Relaxed surfaces of Zr6N16Sc8KCs (P2/m)

Miller indices refer to the conventional cell with roughly a = 5.6 Å, b = 3.2 Å, c = 22.5 Å, beta = 94.8°. A slab's termination, or an adsorbate's site, needn't be the most stable one. Unless it was free, the lattice is the bulk crystal's, which may come from another functional.

A (10-3) slab (3 Cs, 3 K, 48 N, 24 Sc and 18 Zr atoms), relaxed in r2SCAN with the first 32 atoms held:
96
Lattice="3.244 0 0 0 26.9679 0 0 0 29.1421" pbc="T T F"
N 1.622 4.854 12.866
Sc 0 0.195 13.147
N 1.622 1.774 13.066
Zr 0 3.496 13.084
N 1.622 25.565 13.209
N 1.622 22.369 13.335
Sc 0 23.996 13.292
K 0 7.285 13.396
Zr 0 20.769 13.396
Sc 0 17.543 13.499
N 1.622 19.169 13.456
Sc 0 14.376 13.644
N 1.622 15.974 13.582
Zr 0 11.075 13.708
N 1.622 12.797 13.725
N 1.622 9.716 13.926
N 0 3.269 15.19
N 0 0.217 15.412
Zr 1.622 1.947 15.433
N 0 24.012 15.547
Sc 1.622 25.613 15.485
Sc 1.622 22.447 15.63
Cs 1.622 5.736 15.733
Zr 1.622 19.22 15.733
N 0 20.818 15.673
Sc 1.622 15.992 15.837
N 0 17.621 15.794
N 0 14.428 15.92
Zr 1.622 9.524 16.034
Sc 1.622 12.826 15.982
N 0 11.254 16.055
N 0 8.202 16.277
K 0 9.051 6.274
N 1.622 7.438 7.567
Zr 0 6.293 8.193
N 1.622 4.566 8.445
Sc 0 3.133 8.609
N 1.622 1.49 8.671
N 1.622 25.324 8.736
Sc 0 0.042 8.753
N 1.622 22.241 8.838
Zr 0 23.819 8.863
N 1.622 19.087 9.003
Sc 0 20.59 8.96
N 1.622 15.983 9.11
Sc 0 17.491 9.103
N 1.622 13.02 9.234
Zr 0 14.308 9.185
N 0 6.365 10.31
Cs 1.622 9.113 10.297
Zr 1.622 5.061 10.709
N 0 3.272 10.758
N 0 0.088 10.905
Sc 1.622 1.712 10.86
N 0 23.904 10.984
Sc 1.622 25.51 11.012
N 0 20.69 11.123
Zr 1.622 22.284 11.112
Sc 1.622 19.105 11.21
Zr 1.622 12.603 11.319
N 0 14.387 11.326
N 0 17.528 11.261
Sc 1.622 15.962 11.361
N 0 11.347 11.607
N 1.622 1.772 17.587
Sc 0 24.03 17.764
N 1.622 25.653 17.83
Zr 0 0.485 17.86
Sc 0 20.877 17.918
N 1.622 22.479 17.874
Zr 0 17.702 18.023
N 1.622 19.296 18.012
Sc 0 14.448 18.131
N 1.622 12.908 18.244
N 1.622 16.071 18.154
Sc 0 11.263 18.288
K 0 4.109 18.364
Zr 0 7.933 18.407
N 1.622 9.713 18.393
N 1.622 6.58 18.65
Zr 1.622 25.673 19.94
N 0 0.06 19.963
Sc 1.622 22.487 20.025
N 0 24.044 20.025
N 0 20.918 20.131
Sc 1.622 19.385 20.17
Zr 1.622 16.14 20.272
N 0 17.737 20.296
Sc 1.622 12.901 20.395
N 0 14.64 20.399
Sc 1.622 9.736 20.537
N 0 11.457 20.477
N 0 8.285 20.642
Zr 1.622 6.398 20.736
N 0 5.16 21.018
Cs 1.622 2.61 21.457

A (013) slab (4 Cs, 4 K, 64 N, 32 Sc and 24 Zr atoms), relaxed in r2SCAN with the first 50 atoms held:
128
Lattice="5.6095 0 0 -1.9284 24.4942 0 0 0 27.9478" pbc="T T F"
K 1.841 11.603 11.741
Zr 0.876 23.85 11.741
N -0.002 3.571 11.799
Zr 2.803 7.908 11.909
N -0.998 16.63 12.15
Sc 1.812 20.79 12.184
N 0.935 0.549 12.258
Sc 3.74 4.764 12.315
N 0.939 8.83 12.308
N -0.054 13.765 12.677
Sc 2.746 17.797 12.655
N -0.057 22.013 12.714
Sc 4.674 1.772 12.787
N 1.864 5.929 12.82
Zr 3.674 14.659 13.065
Cs 4.645 10.958 13.23
N 0.876 18.987 13.171
Zr 3.681 23.205 13.23
N 2.805 2.929 13.288
Zr 0.007 7.257 13.395
N 1.817 15.987 13.639
Sc -0.993 20.145 13.672
N 1.81 24.398 13.746
Sc 0.935 4.12 13.804
N 3.735 8.152 13.782
Sc -0.059 17.152 14.144
N 2.742 13.086 14.151
N 2.746 21.368 14.202
Sc 1.869 1.127 14.275
N 4.679 5.286 14.309
Zr 0.878 14.009 14.55
K 1.841 10.314 14.718
N 3.683 18.346 14.661
Zr 0.876 22.561 14.718
N -0.002 2.282 14.776
Zr 2.803 6.619 14.886
N -0.998 15.341 15.127
Sc 1.812 19.501 15.161
N -0.994 23.754 15.235
Sc 3.74 3.475 15.292
N 0.939 7.541 15.285
Sc 2.746 16.508 15.632
N -0.054 12.476 15.654
N -0.057 20.724 15.69
Sc 4.674 0.483 15.764
N 1.864 4.641 15.797
Zr 3.674 13.371 16.042
N 0.876 17.698 16.148
Cs 4.645 9.669 16.207
Zr 3.681 21.916 16.207
K 1.611 13.329 8.076
N 2.55 15.762 8.189
Sc -0.329 19.736 8.42
Sc 1.634 3.624 8.542
N 2.539 23.924 8.483
N 4.489 7.839 8.581
Zr 0.838 16.614 8.724
Zr 2.812 0.491 8.865
N 3.668 20.771 8.93
N 0.018 4.644 9.007
Zr 2.812 8.957 9.022
N -0.952 18.014 9.233
N 1.082 10.173 9.289
Sc 2.004 22.069 9.274
N 0.965 1.833 9.364
Sc 3.936 6.114 9.405
Cs 4.472 12.197 9.537
N -0.059 15.075 9.592
Sc 2.793 19.092 9.823
N -0.013 23.373 9.805
Sc 4.691 3.081 9.916
N 1.985 7.254 9.928
Zr 3.584 15.92 9.918
Zr 0.003 0.016 10.107
N 0.86 20.293 10.102
N 2.77 4.162 10.243
Zr 0.047 8.665 10.205
N 1.767 17.259 10.574
N 3.711 1.149 10.71
Sc -0.962 21.478 10.723
Sc 0.969 5.51 10.799
N 3.72 9.486 10.758
N 2.733 14.414 11.138
Sc -0.085 18.381 11.229
N 2.756 22.638 11.213
Sc 1.845 2.422 11.341
N 4.702 6.494 11.359
Zr 0.856 15.224 11.561
N 3.652 19.608 11.717
N 2.836 1.671 16.234
Zr 0.023 6.037 16.378
N 1.792 14.783 16.59
Sc -0.968 18.849 16.607
Sc 0.962 2.898 16.724
N 1.802 23.131 16.736
N 3.744 6.838 16.801
N 2.742 11.757 17.182
Sc -0.092 15.755 17.151
N 2.774 20.125 17.239
Sc -0.089 24.294 17.228
N 4.73 4.031 17.382
N 3.717 17.113 17.707
Zr 0.822 12.595 17.774
Zr 0.873 21.258 17.841
N 0.018 0.989 17.85
K 1.856 8.911 17.93
Zr 2.91 5.369 18.047
N 4.491 14.01 18.019
Sc 1.794 18.19 18.03
Sc 3.698 2.192 18.128
N -1.038 22.397 18.143
N 0.95 6.245 18.342
Sc 2.552 15.156 18.542
N -0.088 19.442 18.585
N 1.83 3.276 18.721
Sc 2.554 23.702 18.675
N -0.214 11.122 18.756
Zr 3.652 12.3 18.929
N 0.857 16.628 18.94
N 2.821 0.514 19.021
Zr 3.675 20.784 19.083
Zr 0.053 4.704 19.226
N 1.99 13.44 19.373
Sc -0.757 17.649 19.405
Sc 1.209 1.551 19.529
N 2.02 21.847 19.465
N 3.945 5.518 19.778
Cs 4.88 8.277 20.319

A (013) slab (4 Cs, 4 K, 64 N, 32 Sc and 24 Zr atoms), relaxed in r2SCAN with the first 52 atoms held:
128
Lattice="5.6095 0 0 -1.9284 24.4942 0 0 0 28.9574" pbc="T T F"
Zr 0 0 12.246
Cs -0.964 12.247 12.246
N 0.876 20.276 12.187
N 2.805 4.218 12.305
Zr 0.007 8.546 12.411
N 1.817 17.276 12.656
Sc -0.993 21.434 12.689
N 3.739 1.192 12.762
Sc 0.935 5.409 12.82
N 3.735 9.441 12.799
N 2.742 14.375 13.168
Sc -0.059 18.441 13.16
N 2.746 22.657 13.218
Sc 1.869 2.415 13.292
N 4.679 6.575 13.326
Zr 0.878 15.297 13.567
K 1.841 11.603 13.735
N 3.683 19.634 13.677
Zr 0.876 23.85 13.735
N -0.002 3.571 13.792
Zr 2.803 7.908 13.903
N -0.998 16.63 14.144
Sc 1.812 20.79 14.177
N 0.935 0.549 14.251
Sc 3.74 4.764 14.309
N 0.939 8.83 14.302
Sc 2.746 17.797 14.649
N -0.054 13.765 14.671
N -0.057 22.013 14.707
Sc 4.674 1.772 14.781
N 1.864 5.929 14.813
Zr 3.674 14.659 15.058
Cs 4.645 10.958 15.223
N 0.876 18.987 15.164
Zr 3.681 23.205 15.223
N 2.805 2.929 15.282
Zr 0.007 7.257 15.388
N 1.817 15.987 15.633
Sc -0.993 20.145 15.666
N 1.81 24.398 15.739
Sc 0.935 4.12 15.797
N 3.735 8.152 15.776
N 2.742 13.086 16.145
Sc -0.059 17.152 16.137
N 2.746 21.368 16.195
Sc 1.869 1.127 16.269
N 4.679 5.286 16.303
Zr 0.878 14.009 16.544
K 1.841 10.314 16.712
N 3.683 18.346 16.654
Zr 0.876 22.561 16.712
N -0.002 2.282 16.769
Cs 4.293 13.858 8.042
N -1.364 19.265 8.447
N -0.203 16.256 8.721
Sc 2.549 20.195 8.868
N 1.653 0.095 8.998
Sc 4.405 4.247 9.023
Zr 3.774 17.358 9.115
Zr 0.002 1.139 9.351
N 2.763 5.329 9.531
Zr -0.135 9.6 9.461
N 0.851 21.511 9.453
N 3.838 10.613 9.71
Sc -0.801 22.64 9.736
N 1.778 18.564 9.814
N 3.735 2.514 9.879
Sc 1.059 6.545 9.946
N 2.754 15.653 10.119
Sc -0.139 19.696 10.075
N 2.78 24.066 10.33
Sc 1.888 3.658 10.409
N 4.745 7.925 10.383
Zr 0.873 16.575 10.376
K 1.746 13.232 10.485
Zr 2.794 0.625 10.606
N -0.03 4.889 10.716
N 3.651 20.987 10.725
Zr 2.867 9.248 10.93
N 0.92 10.088 11.131
N -1.042 17.864 11.138
N 0.894 1.803 11.236
Sc 1.833 22.022 11.164
Sc 3.751 6.081 11.329
N -0.033 15.017 11.712
Sc 2.686 19.006 11.692
N 1.876 7.221 11.75
N -0.063 23.325 11.766
Sc 4.646 3.024 11.862
Zr 3.691 15.901 11.954
Zr 2.794 6.686 17.01
Sc 1.841 19.536 17.096
N 0.921 7.572 17.242
N -1.002 15.337 17.204
N -0.99 23.728 17.191
Sc 3.795 3.557 17.261
Sc 2.737 16.476 17.631
N -0.017 20.756 17.721
Sc 4.651 0.536 17.791
N 1.91 4.692 17.818
N -0.037 12.49 17.817
Zr 3.614 13.3 18.012
N 2.832 1.568 18.229
N 0.907 17.662 18.243
Zr 3.692 21.933 18.352
Zr -0.003 5.971 18.571
N 1.764 14.614 18.58
Sc -1.01 18.899 18.551
N 1.777 22.986 18.628
Sc 1.009 2.856 18.876
N 3.724 6.889 18.858
Cs -0.681 9.5 18.928
Sc -0.187 16.006 19.013
N 4.701 3.989 19.141
N 2.752 20.043 19.078
N 2.639 11.882 19.167
Sc -0.254 24.412 19.222
N 3.726 17.226 19.427
N 0.021 1.043 19.502
Zr 1.025 12.932 19.479
Zr 0.874 21.418 19.606
Zr 2.7 5.185 19.839
Sc 2.081 18.31 19.935
N -0.777 22.463 19.96
Sc 3.932 2.356 20.086
N 1.066 6.299 20.225
N 2.233 3.28 20.508
K 2.232 8.446 20.643

A (012) slab (4 Cs, 4 K, 64 N, 32 Sc and 24 Zr atoms), relaxed in r2SCAN with the first 62 atoms held:
128
Lattice="5.6095 0 0 -1.9284 23.3955 0 0 0 30.8727" pbc="T T F"
N 0.939 9.02 12.456
Zr 3.674 14.898 12.464
N -0.002 3.739 12.62
N 2.746 21.697 12.738
N 1.817 16.288 12.866
Sc 3.74 4.988 12.98
Cs 4.645 11.248 13.099
Zr 0.876 22.946 13.099
Sc -0.059 17.508 13.218
N 1.864 6.208 13.332
N 0.935 0.799 13.46
N 3.683 18.757 13.578
Zr 0.007 7.598 13.734
N 2.742 13.476 13.742
Sc 4.674 2.08 13.829
Sc 1.812 19.967 13.927
N 3.735 8.535 14.004
Zr 0.878 14.442 14.021
N 2.805 3.292 14.179
N -0.057 21.248 14.297
N -0.998 15.837 14.424
Sc 0.935 4.538 14.539
K 1.841 10.798 14.657
Zr 3.681 22.496 14.657
Sc 2.746 17.058 14.776
N 4.679 5.76 14.891
N 3.739 0.349 15.018
N 0.876 18.305 15.136
Zr 2.803 7.155 15.294
N -0.054 13.062 15.311
Sc 1.869 1.629 15.387
Sc -0.993 19.517 15.486
N 0.939 8.12 15.573
Zr 3.674 13.999 15.581
N -0.002 2.839 15.736
N 2.746 20.797 15.855
N 1.817 15.388 15.982
Sc 3.74 4.088 16.097
Cs 4.645 10.348 16.216
Zr 0.876 22.046 16.216
Sc -0.059 16.608 16.334
N 1.864 5.308 16.449
N -0.994 23.295 16.576
N 3.683 17.858 16.695
Sc 4.674 1.18 16.946
Zr 0.007 6.698 16.85
N 2.742 12.577 16.859
Sc 1.812 19.067 17.044
N 3.735 7.635 17.121
Zr 0.878 13.542 17.138
N 2.805 2.392 17.296
N -0.057 20.348 17.414
N -0.998 14.937 17.54
Sc 0.935 3.638 17.655
K 1.841 9.899 17.774
Zr 3.681 21.596 17.774
Sc 2.746 16.159 17.893
N 4.679 4.86 18.008
N 1.81 22.844 18.134
N 0.876 17.405 18.253
Zr 2.803 6.255 18.411
N -0.054 12.162 18.427
N -1.458 17.702 8.432
Sc 2.451 18.646 8.72
Cs 4.307 12.275 8.796
N -0.23 14.771 9.116
N 0.681 20.101 9.137
Zr 3.736 15.87 9.383
Sc -1.041 21.122 9.402
N 2.599 22.638 9.795
N 1.706 17.219 9.908
Sc -0.218 18.312 9.976
Zr 2.776 0.384 10.128
N 0.974 1.608 10.484
N 3.579 19.695 10.475
N 2.733 14.387 10.613
Zr 0.845 15.292 10.732
Zr -0.073 8.353 10.76
N 3.873 9.356 10.837
Sc 1.73 20.809 10.78
Sc 4.628 2.961 10.912
N -0.106 22.165 11.141
N 2.866 4.14 11.273
K 1.785 12.033 11.303
N -1.073 16.702 11.295
Zr 5.58 0 11.437
Sc 1.129 5.355 11.579
Sc 2.654 17.88 11.702
N 4.799 6.77 11.797
N 3.734 1.264 11.868
N 0.828 19.223 12.137
Zr 2.879 8.134 12.191
N -0.058 13.952 12.235
Sc 1.873 2.509 12.258
Sc -1.015 20.353 12.407
Sc 1.89 0.79 18.466
N 0.944 7.214 18.637
Sc -0.997 18.635 18.614
N 0.046 1.919 18.737
Zr 3.596 13.002 18.671
N 2.751 19.88 19.003
N 1.718 14.354 19.086
Sc 3.827 3.262 19.168
Sc -0.261 15.788 19.298
Zr 0.904 21.143 19.435
N 1.938 4.432 19.576
N 3.623 17.003 19.601
N -0.948 22.372 19.731
Cs -0.743 9.334 19.962
N 2.601 11.704 19.951
Sc 1.855 18.184 19.961
Sc 4.753 0.331 20.09
Zr 0.021 5.831 20.132
Zr 0.965 12.766 20.105
N 3.739 6.735 20.276
N 2.902 1.442 20.395
N -0.095 19.534 20.388
Zr 3.707 20.758 20.744
Sc 1.085 2.818 20.891
N 4.771 3.913 20.963
N 1.958 21.897 21.077
Sc 1.914 0.016 21.471
Zr 2.736 5.253 21.494
N 0.19 1.034 21.735
N 1.089 6.359 21.746
K 2.178 8.586 21.741
Sc 4.029 2.485 22.152
N 2.325 3.422 22.44

A (011) slab (4 Cs, 4 K, 64 N, 32 Sc and 24 Zr atoms), relaxed in r2SCAN with the first 52 atoms held:
128
Lattice="5.6095 0 0 -1.9284 22.7108 0 0 0 30.1605" pbc="T T F"
N 2.746 21.192 12.489
K 1.841 11.124 12.675
Zr 0.876 22.479 12.675
N 0.935 1.055 12.861
N -0.054 13.455 13.011
Sc 4.674 2.374 13.051
N 2.805 3.623 13.231
Zr 3.674 14.421 13.151
Sc 0.935 4.907 13.416
N 1.817 15.852 13.357
Sc -0.059 17.109 13.539
N 4.679 6.165 13.598
N 3.683 18.396 13.724
Zr 2.803 7.602 13.805
N 0.939 8.597 13.949
Sc 1.812 19.642 13.904
N -0.057 20.962 14.095
Cs 4.645 10.892 14.28
Zr 3.681 22.247 14.28
N 3.739 0.822 14.466
N 2.742 13.187 14.611
Sc 1.869 2.142 14.656
N -0.002 3.388 14.836
Zr 0.878 14.182 14.755
Sc 3.74 4.675 15.022
N -0.998 15.619 14.962
Sc 2.746 16.877 15.144
N 1.864 5.932 15.203
N 0.876 18.161 15.329
Zr 0.007 7.363 15.41
N 3.735 8.329 15.549
Sc -0.993 19.41 15.509
N 2.746 20.729 15.7
K 1.841 10.66 15.886
Zr 0.876 22.016 15.886
N 0.935 0.592 16.071
N -0.054 12.992 16.222
Sc 4.674 1.911 16.262
N 2.805 3.159 16.442
Zr 3.674 13.957 16.361
Sc 0.935 4.443 16.627
N 1.817 15.389 16.568
Sc -0.059 16.646 16.749
N 4.679 5.702 16.809
N 3.683 17.933 16.935
Zr 2.803 7.139 17.016
Sc 1.812 19.179 17.115
N 0.939 8.133 17.16
N -0.057 20.498 17.305
Cs 4.645 10.429 17.491
Zr 3.681 21.784 17.491
N 3.739 0.359 17.676
N 2.364 14.29 8.082
Zr 0.624 15.254 8.43
K 1.55 11.933 8.608
N -1.184 16.574 8.751
Sc 2.658 17.772 8.953
N 0.799 19.063 9.141
Sc -0.934 20.251 9.301
N 2.659 21.688 9.448
Zr 2.805 0.2 9.633
N -0.154 13.937 9.673
Zr 3.454 14.852 9.699
N 1.009 1.44 9.785
Sc 4.601 2.85 10.02
N 1.676 16.284 10.064
N 2.854 4.073 10.193
Sc 0.988 5.36 10.373
Cs 4.461 11.303 10.441
Sc -0.151 17.551 10.361
N 4.809 6.637 10.527
N 3.633 18.853 10.494
Zr 2.965 7.972 10.686
N 1.252 9.116 10.665
Sc 1.792 20.103 10.692
N -0.084 21.397 10.88
Zr 5.607 0.018 10.979
N 3.761 1.326 11.244
Sc 1.889 2.615 11.403
N 2.675 13.667 11.371
Zr 0.813 14.59 11.531
N 0.034 3.9 11.559
Sc 3.803 5.17 11.784
N 1.946 6.487 11.882
N -1.033 16.089 11.855
Zr 0.146 7.953 12.004
Sc 2.739 17.31 12.041
N 0.871 18.616 12.199
N 3.784 8.824 12.255
Sc -0.981 19.899 12.366
Sc 1.856 1.656 17.8
N 2.678 12.69 17.927
N 0.003 2.939 17.968
Sc 3.744 4.244 18.122
Zr 0.722 13.598 18.184
N 1.9 5.465 18.301
N -1.084 15.068 18.275
Sc 2.679 16.386 18.376
Zr 0.069 6.949 18.631
N 0.839 17.657 18.604
N 3.806 7.865 18.791
Sc -1.013 18.94 18.763
N 2.724 20.229 18.925
Zr 0.88 21.541 19.187
N 0.963 0.163 19.288
K 1.911 9.969 19.349
Sc 4.7 1.461 19.477
Zr 3.49 13.589 19.491
N -0.387 12.515 19.593
N 1.67 14.934 19.632
N 2.861 2.716 19.676
Sc 1.038 4.018 19.814
Sc -0.122 16.188 19.789
N 3.629 17.483 19.973
N 4.829 5.298 20.111
Sc 1.882 18.702 20.145
N -0.134 20.118 20.382
Zr 3.053 6.742 20.484
N 1.055 7.66 20.47
Zr 3.683 21.359 20.531
N 1.899 22.585 20.717
Sc 1.82 1.313 20.865
N 0.086 2.504 21.026
Sc 3.84 3.809 21.216
N 2.075 5.009 21.415
Zr 0.276 6.347 21.727
Cs -0.633 10.005 21.888
N 4.146 7.292 22.105
